Relaxed point defects in PbCa3S4 (P21/m)

Each is one defect in a periodic cell, named by the atoms that it adds and removes. Nearby atoms may have rearranged, and its site needn't be the most stable one. Unless it was free, the lattice is the bulk crystal's, which may come from another functional.

P in place of one S atom (Ca18PPb6S23, charge -1), loosely relaxed in r2SCAN:
48
Lattice="-10.0005 0 0.0061 3.3604 0 -9.472 0 -12.2085 0" pbc="T T T"
Pb -5.018 -11.192 -8.978
Pb -4.98 -7.138 -8.892
Pb -4.984 -3.04 -8.889
S -0.082 -11.193 -8.809
S -0.126 -7.075 -8.775
S -0.123 -3.104 -8.776
Ca -1.692 -9.168 -7.665
Ca -1.715 -5.09 -7.652
Ca -1.69 -1.013 -7.665
S -6.708 -9.152 -7.54
S -6.709 -5.091 -7.55
S -6.708 -1.025 -7.539
Ca 1.632 -11.195 -6.483
Ca 1.622 -7.129 -6.489
Ca 1.624 -3.053 -6.49
S -3.263 -11.194 -6.401
S -3.32 -7.128 -6.444
S -3.318 -3.052 -6.445
Ca -4.992 -9.174 -5.323
S 0.005 -9.147 -5.338
Ca -5.01 -5.088 -5.307
S -0.006 -5.089 -5.316
Ca -4.992 -1.006 -5.321
S 0.005 -1.035 -5.337
Ca -1.638 -7.129 -4.155
Ca -1.641 -3.053 -4.153
S -6.632 -11.194 -4.146
Ca -1.637 -11.194 -4.146
S -6.636 -7.123 -4.144
S -6.638 -3.056 -4.143
Ca -8.279 -9.162 -2.994
S -3.347 -9.153 -3.024
Ca -8.273 -5.089 -3.002
S -3.339 -5.092 -3.014
Ca -8.278 -1.018 -2.992
S -3.346 -1.024 -3.024
S 0.077 -7.11 -1.93
S 0.076 -3.072 -1.929
Ca -4.946 -11.193 -1.799
P 0.041 -11.196 -1.831
Ca -4.942 -7.125 -1.788
Ca -4.94 -3.054 -1.79
Pb -1.584 -9.243 -0.666
S -6.556 -9.143 -0.671
S -6.587 -5.089 -0.666
S -6.555 -1.04 -0.671
Pb -1.586 -0.938 -0.664
Pb -1.728 -5.091 -0.547

P in place of one S atom (Ca18PPb6S23, charge +1), relaxed in r2SCAN:
48
Lattice="-10.0005 0 0.0061 3.3604 0 -9.472 0 -12.2085 0" pbc="T T T"
S -0.123 -11.171 -8.935
Pb -4.891 -7.091 -8.936
Pb -5.057 -3.047 -8.872
S -0.098 -3.03 -8.855
Pb -4.97 -11.187 -8.829
S 0.006 -7.142 -8.794
Ca -1.685 -9.133 -7.695
Ca -1.632 -5.064 -7.661
Ca -1.756 -1.039 -7.732
S -6.691 -5.139 -7.562
S -6.738 -1.063 -7.648
Ca 1.296 -11.416 -6.571
S -6.679 -9.712 -6.565
S -3.241 -11.178 -6.487
S -3.239 -7.041 -6.475
S -3.324 -3.051 -6.499
Ca 1.641 -3.097 -6.509
Ca 1.683 -7.201 -6.384
Ca -5.007 -0.985 -5.413
S -0.087 -9.154 -5.343
S 0.04 -5.1 -5.337
Ca -5.002 -5.046 -5.316
S -0.107 -1.138 -5.344
Ca -4.624 -8.965 -5.089
P -6.658 -10.883 -4.64
Ca -1.625 -11.221 -4.166
Ca -1.7 -3.09 -4.168
S -6.652 -2.995 -4.157
Ca -1.571 -7.057 -4.148
S -6.57 -7.041 -4.085
Ca -8.285 -9.094 -3.05
Ca -8.352 -1.02 -3.081
S -3.403 -0.988 -3.062
Ca -8.26 -5.054 -3.014
S -3.355 -5.076 -3.001
S -3.136 -9.112 -2.791
S 0.086 -11.185 -1.95
S 0.052 -3.039 -1.957
S 0.09 -7.088 -1.906
Ca -4.957 -11.145 -1.846
Ca -4.928 -7.09 -1.754
Ca -4.984 -3.021 -1.831
S -6.562 -9.145 -0.704
Pb -1.674 -1.034 -0.669
S -6.655 -0.921 -0.734
Pb -1.579 -9.175 -0.559
S -6.622 -5.165 -0.589
Pb -1.679 -5.082 -0.594

P in place of one S atom (Ca18PPb6S23, charge +3), loosely relaxed in r2SCAN:
48
Lattice="-10.0005 0 0.0061 3.3604 0 -9.472 0 -12.2085 0" pbc="T T T"
Pb -5.019 -11.156 -8.855
Pb -4.945 -7.084 -8.857
S 0.073 -7.132 -8.891
Pb -4.962 -3.014 -8.829
S -0.084 -11.144 -8.68
S -0.019 -2.967 -8.729
Ca -1.693 -9.105 -7.644
S -6.697 -5.091 -7.553
Ca -1.679 -5.07 -7.647
Ca -1.714 -0.983 -7.627
S -6.715 -9.113 -7.532
S -6.788 -0.986 -7.544
S -3.44 -11.153 -6.61
S -3.244 -7.107 -6.457
S -3.329 -3.029 -6.529
Ca 1.676 -11.101 -6.39
Ca 1.632 -7.091 -6.419
Ca 1.71 -3.114 -6.429
Ca -5.017 -1.022 -5.386
Ca -5.005 -9.06 -5.309
Ca -4.943 -5.143 -5.337
S -0.018 -5.036 -5.305
S -0.044 -9.203 -5.217
S 0.014 -0.956 -5.08
Ca -1.968 -11.126 -4.239
S -6.516 -3.188 -4.2
Ca -1.794 -3.058 -4.179
S -6.581 -11.079 -4.133
S -6.652 -7.083 -4.125
Ca -1.624 -7.1 -4.125
Ca -8.208 -9.055 -3.012
S -3.352 -9.105 -2.969
Ca -8.256 -5.059 -3.014
S -3.315 -5.102 -2.981
Ca -7.512 -1.099 -2.961
S -3.54 -1.014 -3.029
P -0.094 -0.622 -2.925
S 0.058 -2.621 -2.124
S 0.063 -7.09 -1.872
Ca -4.98 -7.085 -1.804
Ca -4.879 -3.117 -1.752
Ca -4.931 -11.105 -1.737
S -6.598 -9.146 -0.628
Pb -1.636 -5.098 -0.568
S -6.577 -5.043 -0.628
Pb -1.67 -9.091 -0.511
S -6.478 -0.988 -0.492
Pb -1.909 -0.942 -0.421

P in place of one S atom (Ca18PPb6S23, atomic moments summing to 0.6 μB), relaxed in r2SCAN:
48
Lattice="-10.0005 0 0.0061 3.3604 0 -9.472 0 -12.2085 0" pbc="T T T"
Pb -4.991 -11.196 -8.95
S -0.037 -7.175 -8.853
Pb -4.979 -7.133 -8.881
Pb -4.988 -3.051 -8.872
S -0.078 -11.178 -8.822
S -0.104 -3.1 -8.801
Ca -1.7 -9.182 -7.672
Ca -1.699 -5.108 -7.672
Ca -1.688 -1.016 -7.673
S -6.73 -9.154 -7.565
S -6.716 -5.09 -7.555
S -6.715 -1.024 -7.552
Ca 1.619 -11.196 -6.483
S -3.314 -7.137 -6.466
Ca 1.629 -7.132 -6.483
S -3.311 -3.059 -6.47
Ca 1.621 -3.054 -6.494
S -3.297 -11.202 -6.434
Ca -5.012 -9.167 -5.327
S -0.008 -9.149 -5.342
Ca -5.004 -5.088 -5.323
S -0.008 -5.097 -5.334
Ca -5.012 -1.021 -5.325
S -0.005 -1.023 -5.322
Ca -1.68 -11.186 -4.186
S -6.644 -7.112 -4.152
Ca -1.651 -7.126 -4.172
Ca -1.655 -3.057 -4.17
S -6.663 -11.192 -4.137
S -6.651 -3.07 -4.143
S -3.343 -9.153 -3.01
Ca -8.268 -9.124 -3.014
Ca -8.289 -5.095 -2.998
S -3.346 -5.092 -3.021
Ca -8.256 -1.058 -3.015
S -3.353 -1.024 -3.03
S 0.026 -7.134 -1.912
S 0.051 -3.051 -1.932
Ca -4.961 -11.195 -1.803
P 0.012 -11.168 -1.849
Ca -4.958 -7.127 -1.817
Ca -4.948 -3.057 -1.802
Pb -1.623 -9.214 -0.651
S -6.569 -9.148 -0.672
S -6.579 -5.099 -0.664
S -6.581 -1.025 -0.667
Pb -1.626 -0.988 -0.654
Pb -1.693 -5.071 -0.587

P in place of one S atom (Ca18PPb6S23, charge +2, atomic moments summing to 0.5 μB), relaxed in r2SCAN:
48
Lattice="-10.0005 0 0.0061 3.3604 0 -9.472 0 -12.2085 0" pbc="T T T"
Pb -4.923 -11.203 -8.919
S -0.123 -11.171 -8.935
Pb -4.887 -7.065 -8.939
Pb -5.063 -3.064 -8.866
S -0.086 -3.013 -8.865
S 0.006 -7.153 -8.803
Ca -1.68 -9.131 -7.703
Ca -1.613 -5.056 -7.684
Ca -1.753 -1.042 -7.73
S -6.687 -5.135 -7.563
S -6.736 -1.047 -7.619
Ca 1.256 -11.416 -6.619
S -6.678 -9.69 -6.601
S -3.256 -11.176 -6.472
S -3.209 -7.02 -6.495
S -3.31 -3.069 -6.505
Ca 1.634 -3.087 -6.507
Ca 1.644 -7.147 -6.395
Ca -4.941 -1.072 -5.43
S -0.058 -9.16 -5.34
Ca -4.999 -5.056 -5.318
S 0.035 -5.092 -5.332
S -0.101 -1.125 -5.339
Ca -4.577 -8.914 -5.126
P -6.656 -10.803 -4.8
Ca -1.623 -11.22 -4.161
Ca -1.692 -3.089 -4.165
S -6.647 -2.982 -4.16
S -6.582 -7.071 -4.095
Ca -1.575 -7.051 -4.144
S -3.413 -0.982 -3.063
Ca -8.345 -9.032 -3.003
S -3.36 -5.07 -3.005
Ca -8.26 -5.047 -3.008
Ca -8.404 -1.095 -3.039
S -3.147 -9.117 -2.807
S 0.123 -11.184 -1.97
S 0.075 -7.069 -1.896
S 0.022 -3.065 -1.93
Ca -4.91 -11.156 -1.794
Ca -4.923 -7.087 -1.76
Ca -4.981 -3.02 -1.828
S -6.562 -9.158 -0.743
Pb -1.679 -1.035 -0.657
S -6.669 -0.904 -0.727
Pb -1.596 -9.151 -0.581
S -6.619 -5.156 -0.599
Pb -1.701 -5.079 -0.586
